Relaxed structures: R-3m NiBr2(0001) on R-3m BaGeF6(11-20)

8 cells of NiBr2(0001) on 3 of BaGeF6(11-20), with [11-20] along [0001]; the film is strained by −0.2% and −3.1% in the plane and +1.8% along its normal. The learned potential PET-MAD placed the film on the substrate, for up to three pairs of terminations. DFT then relaxed up to 6 Å on each side of the interface, with the rest of the substrate held and the rest of the film rigid, and the same atoms of each slab alone.

The interface (15 Ba, 48 Br, 90 F, 15 Ge and 24 Ni atoms), relaxed in r2SCAN+rVV10:
192
Lattice="3.4507 6.157 0 -10.9857 6.157 0 0 0 50.4" pbc="T T F"
F -4.206 2.369 7.543
F 0.606 2.369 7.543
F -1.97 3.779 7.541
F -5.568 8.526 7.543
F -8.143 9.936 7.541
F -3.331 9.936 7.541
Ge -3.086 3.074 8.727
Ge -9.259 9.231 8.727
Ge -4.447 9.231 8.727
F -2.259 1.449 8.754
F -3.91 4.699 8.757
F 0.902 4.699 8.757
F -8.432 7.606 8.754
F -3.62 7.606 8.754
F -5.272 10.856 8.757
Ba -6.171 6.154 8.893
Ba -1.359 6.154 8.893
Ba -7.533 12.311 8.893
F -4.194 2.46 10.038
F 0.618 2.46 10.038
F -1.975 3.693 10.035
F -5.555 8.617 10.038
F -8.149 9.85 10.035
F -3.336 9.85 10.035
F -9.729 5.569 11.243
F -4.917 5.569 11.243
F -0.105 5.569 11.243
F -7.429 6.743 11.242
F -2.617 6.743 11.242
F 2.195 6.743 11.242
Ba -0.681 3.077 12.433
Ba -6.855 9.234 12.433
Ba -2.043 9.234 12.433
F -7.849 4.512 12.49
F -3.037 4.512 12.49
F 1.775 4.512 12.49
Ge -8.579 6.155 12.503
Ge -3.767 6.155 12.503
Ge 1.046 6.155 12.503
F -9.308 7.798 12.488
F -4.496 7.798 12.488
F 0.316 7.798 12.488
F -9.739 5.57 13.744
F -4.926 5.57 13.744
F -0.114 5.57 13.744
F -7.421 6.744 13.744
F -2.608 6.744 13.744
F 2.204 6.744 13.744
F -4.246 2.491 14.871
F 0.566 2.491 14.871
F -1.928 3.666 14.871
F -5.607 8.648 14.871
F -8.101 9.823 14.871
F -3.289 9.823 14.871
Ba 0 0 16.125
F -2.351 1.429 16.125
Ge -3.087 3.078 16.125
Ge 1.725 3.078 16.125
F -3.822 4.727 16.125
F 0.99 4.728 16.125
Ba -6.174 6.157 16.125
Ba -1.361 6.157 16.125
F -8.525 7.586 16.125
F -3.713 7.587 16.125
Ge -4.448 9.235 16.125
F -5.184 10.884 16.125
F -4.246 2.491 17.379
F 0.566 2.491 17.379
F -1.928 3.666 17.379
F -5.607 8.648 17.379
F -8.101 9.823 17.379
F -3.289 9.823 17.379
F -9.739 5.57 18.507
F -4.926 5.57 18.507
F -0.114 5.57 18.507
F -7.421 6.744 18.507
F -2.608 6.744 18.507
F 2.204 6.744 18.507
Ge -8.582 6.163 19.746
Ge -3.772 6.165 19.746
Ge 1.042 6.163 19.746
F -4.501 7.808 19.746
F 0.314 7.807 19.745
Ba -5.493 3.083 19.8
Ba -0.68 3.084 19.801
F -7.848 4.52 19.761
F -3.036 4.524 19.761
F 1.773 4.521 19.767
F -9.314 7.806 19.759
Ba -6.855 9.242 19.803
F -9.739 5.588 21.005
F -4.934 5.586 21.001
F -0.11 5.581 21.005
F -7.439 6.754 21.014
F -2.629 6.755 21.013
F 2.188 6.753 21.012
F -4.172 2.456 22.159
F 0.626 2.474 22.197
F -1.96 3.698 22.195
F -5.545 8.624 22.175
F -3.31 9.832 22.212
F -8.146 9.872 22.177
Ba -1.372 6.154 23.347
Ba 0.016 0.028 23.356
F -3.934 4.688 23.438
Ba -6.18 6.159 23.357
F -2.244 1.459 23.492
Ge -3.087 3.075 23.476
Ge 1.738 3.11 23.488
F 0.896 4.726 23.474
F -8.417 7.642 23.49
F -3.64 7.6 23.497
Ge -4.453 9.235 23.493
F -5.26 10.872 23.478
F -0.804 8.518 24.613
F 0.619 2.425 24.688
F -1.995 3.787 24.69
F -5.618 8.552 24.651
F -3.361 9.944 24.702
F -8.116 10.002 24.652
Br -4.495 2.943 27.549
Br -0.877 2.914 27.512
Br -9.981 5.986 27.469
Br -6.37 5.999 27.489
Br -2.76 6.007 27.489
Br 0.848 5.996 27.463
Br -8.25 9.053 27.529
Br -4.641 9.082 27.55
Ni -2.665 1.906 28.937
Ni 0.937 1.899 28.935
Ni -0.933 4.968 28.936
Ni 2.668 4.962 28.932
Ni -8.16 4.968 28.957
Ni -4.548 4.978 28.965
Ni -6.432 8.062 28.957
Ni -2.825 8.069 28.963
Br -0.848 0.865 30.365
Br -6.34 3.971 30.414
Br -2.719 3.965 30.391
Br 0.882 3.958 30.384
Br -8.228 7.027 30.379
Br -4.611 7.032 30.395
Br -0.997 7.027 30.374
Br -6.505 10.12 30.399
Br -2.618 1.874 33.738
Br 0.991 1.874 33.738
Br -8.111 4.952 33.738
Br -4.502 4.952 33.738
Br -0.893 4.952 33.738
Br 2.716 4.952 33.738
Br -6.386 8.031 33.738
Br -2.777 8.031 33.738
Ni -0.787 0.848 35.183
Ni -6.28 3.926 35.183
Ni -2.671 3.926 35.183
Ni 0.938 3.926 35.183
Ni -8.164 7.005 35.183
Ni -4.555 7.005 35.183
Ni -0.946 7.005 35.183
Ni -6.439 10.083 35.183
Br -4.449 2.9 36.627
Br -0.84 2.9 36.627
Br -9.942 5.979 36.627
Br -6.333 5.979 36.627
Br -2.724 5.979 36.627
Br 0.885 5.979 36.627
Br -8.217 9.057 36.627
Br -4.608 9.057 36.627
Br -0.787 0.848 39.92
Br -6.28 3.926 39.92
Br -2.671 3.926 39.92
Br 0.938 3.926 39.92
Br -8.164 7.005 39.92
Br -4.555 7.005 39.92
Br -0.946 7.005 39.92
Br -6.439 10.083 39.92
Ni -4.449 2.9 41.365
Ni -0.84 2.9 41.365
Ni -9.942 5.979 41.365
Ni -6.333 5.979 41.365
Ni -2.724 5.979 41.365
Ni 0.885 5.979 41.365
Ni -8.217 9.057 41.365
Ni -4.608 9.057 41.365
Br -2.618 1.874 42.81
Br 0.991 1.874 42.81
Br -8.111 4.952 42.81
Br -4.502 4.952 42.81
Br -0.893 4.952 42.81
Br 2.716 4.952 42.81
Br -6.386 8.031 42.81
Br -2.777 8.031 42.81

The strained slab of R-3m NiBr2(0001) alone (48 Br and 24 Ni atoms), relaxed in r2SCAN+rVV10:
72
Lattice="3.4507 6.157 0 -10.9857 6.157 0 0 0 28.8" pbc="T T F"
Br -4.489 2.924 6.773
Br -0.879 2.925 6.773
Br -9.981 6.003 6.773
Br -6.372 6.003 6.773
Br -2.763 6.003 6.773
Br 0.846 6.003 6.773
Br -8.256 9.082 6.773
Br -4.647 9.082 6.773
Ni -2.658 1.898 8.218
Ni 0.952 1.898 8.218
Ni -8.15 4.977 8.218
Ni -4.541 4.977 8.218
Ni -0.932 4.977 8.218
Ni 2.677 4.977 8.218
Ni -6.425 8.055 8.218
Ni -2.816 8.055 8.218
Br -0.827 0.872 9.663
Br -6.319 3.951 9.663
Br -2.71 3.951 9.663
Br 0.899 3.951 9.663
Br -8.203 7.029 9.663
Br -4.594 7.029 9.663
Br -0.985 7.029 9.663
Br -6.478 10.108 9.663
Br -2.658 1.898 12.955
Br 0.952 1.898 12.955
Br -8.15 4.977 12.955
Br -4.541 4.977 12.955
Br -0.932 4.977 12.955
Br 2.677 4.977 12.955
Br -6.425 8.055 12.955
Br -2.816 8.055 12.955
Ni -0.827 0.872 14.4
Ni -6.319 3.951 14.4
Ni -2.71 3.951 14.4
Ni 0.899 3.951 14.4
Ni -8.203 7.029 14.4
Ni -4.594 7.029 14.4
Ni -0.985 7.029 14.4
Ni -6.478 10.108 14.4
Br -4.489 2.924 15.845
Br -0.879 2.925 15.845
Br -9.981 6.003 15.845
Br -6.372 6.003 15.845
Br -2.763 6.003 15.845
Br 0.846 6.003 15.845
Br -8.256 9.082 15.845
Br -4.647 9.082 15.845
Br -0.827 0.872 19.137
Br -6.319 3.951 19.137
Br -2.71 3.951 19.137
Br 0.899 3.951 19.137
Br -8.203 7.029 19.137
Br -4.594 7.029 19.137
Br -0.985 7.029 19.137
Br -6.478 10.108 19.137
Ni -4.489 2.924 20.582
Ni -0.879 2.925 20.582
Ni -9.981 6.003 20.582
Ni -6.372 6.003 20.582
Ni -2.763 6.003 20.582
Ni 0.846 6.003 20.582
Ni -8.256 9.082 20.582
Ni -4.647 9.082 20.582
Br -2.658 1.898 22.027
Br 0.952 1.898 22.027
Br -8.15 4.977 22.027
Br -4.541 4.977 22.027
Br -0.932 4.977 22.027
Br 2.677 4.977 22.027
Br -6.425 8.055 22.027
Br -2.816 8.055 22.027
